Relaxed structures from a DFT study of gaseous C3F6; name: hexafluoropropene

They can include metastable forms and fragments. An ion may have rearranged or come apart. Learned potentials proposed many of the starting structures.

The neutral form of the molecule with SMILES FC(F)=C(F)C(F)(F)F (3 C and 6 F atoms, singlet), relaxed in ωB97X-D3(BJ):
9
pbc="F F F"
F 2.527 0.181 -0.493
C 1.362 -0.301 -0.136
F 1.447 -1.548 0.249
C 0.25 0.421 -0.174
F 0.31 1.692 -0.591
C -1.138 -0.017 0.2
F -1.962 0.085 -0.854
F -1.163 -1.281 0.629
F -1.632 0.767 1.169

The cation of the molecule with SMILES FC(F)=C(F)C(F)(F)F (3 C and 6 F atoms, charge +1, doublet), relaxed in ωB97X-D3(BJ):
9
pbc="F F F"
F 2.472 -0.258 -0.644
C 1.379 -0.386 -0.033
F 1.371 -1.131 0.982
C 0.201 0.281 -0.465
F 0.295 1.015 -1.501
C -1.164 0.152 0.263
F -2.049 0.884 -0.367
F -1.508 -1.127 0.255
F -0.998 0.57 1.51

The anion of the molecule with SMILES FC(F)=C(F)C(F)(F)F (3 C and 6 F atoms, charge -1, doublet), relaxed in ωB97X-D3(BJ):
9
pbc="F F F"
F 2.559 0.183 -0.504
C 1.296 -0.374 -0.458
F 1.428 -1.609 0.127
C 0.314 0.482 0.164
F 0.306 1.756 -0.429
C -1.08 0.009 0.248
F -1.77 -0.101 -0.949
F -1.189 -1.207 0.825
F -1.864 0.86 0.976

The neutral form of the molecule with SMILES FC(F)=[C]C(F)(F)F (3 C and 5 F atoms, doublet), relaxed in ωB97X-D3(BJ):
8
pbc="F F F"
F 1.481 0.593 1.435
C 1.43 -0.018 0.27
F 2.636 -0.359 -0.121
C 0.344 -0.26 -0.413
C -1.112 -0.044 -0.32
F -1.565 0.714 -1.329
F -1.426 0.577 0.832
F -1.787 -1.203 -0.355

The anion of the molecule with SMILES FC(F)=[C]C(F)(F)F (3 C and 5 F atoms, charge -1, singlet), relaxed in ωB97X-D3(BJ):
8
pbc="F F F"
F 0.448 -0.581 1.801
C 1.122 -0.311 0.631
F 2.424 -0.557 0.954
C 0.692 0.083 -0.53
C -0.745 0.28 -0.659
F -1.124 0.771 -1.89
F -1.313 1.178 0.221
F -1.505 -0.862 -0.528
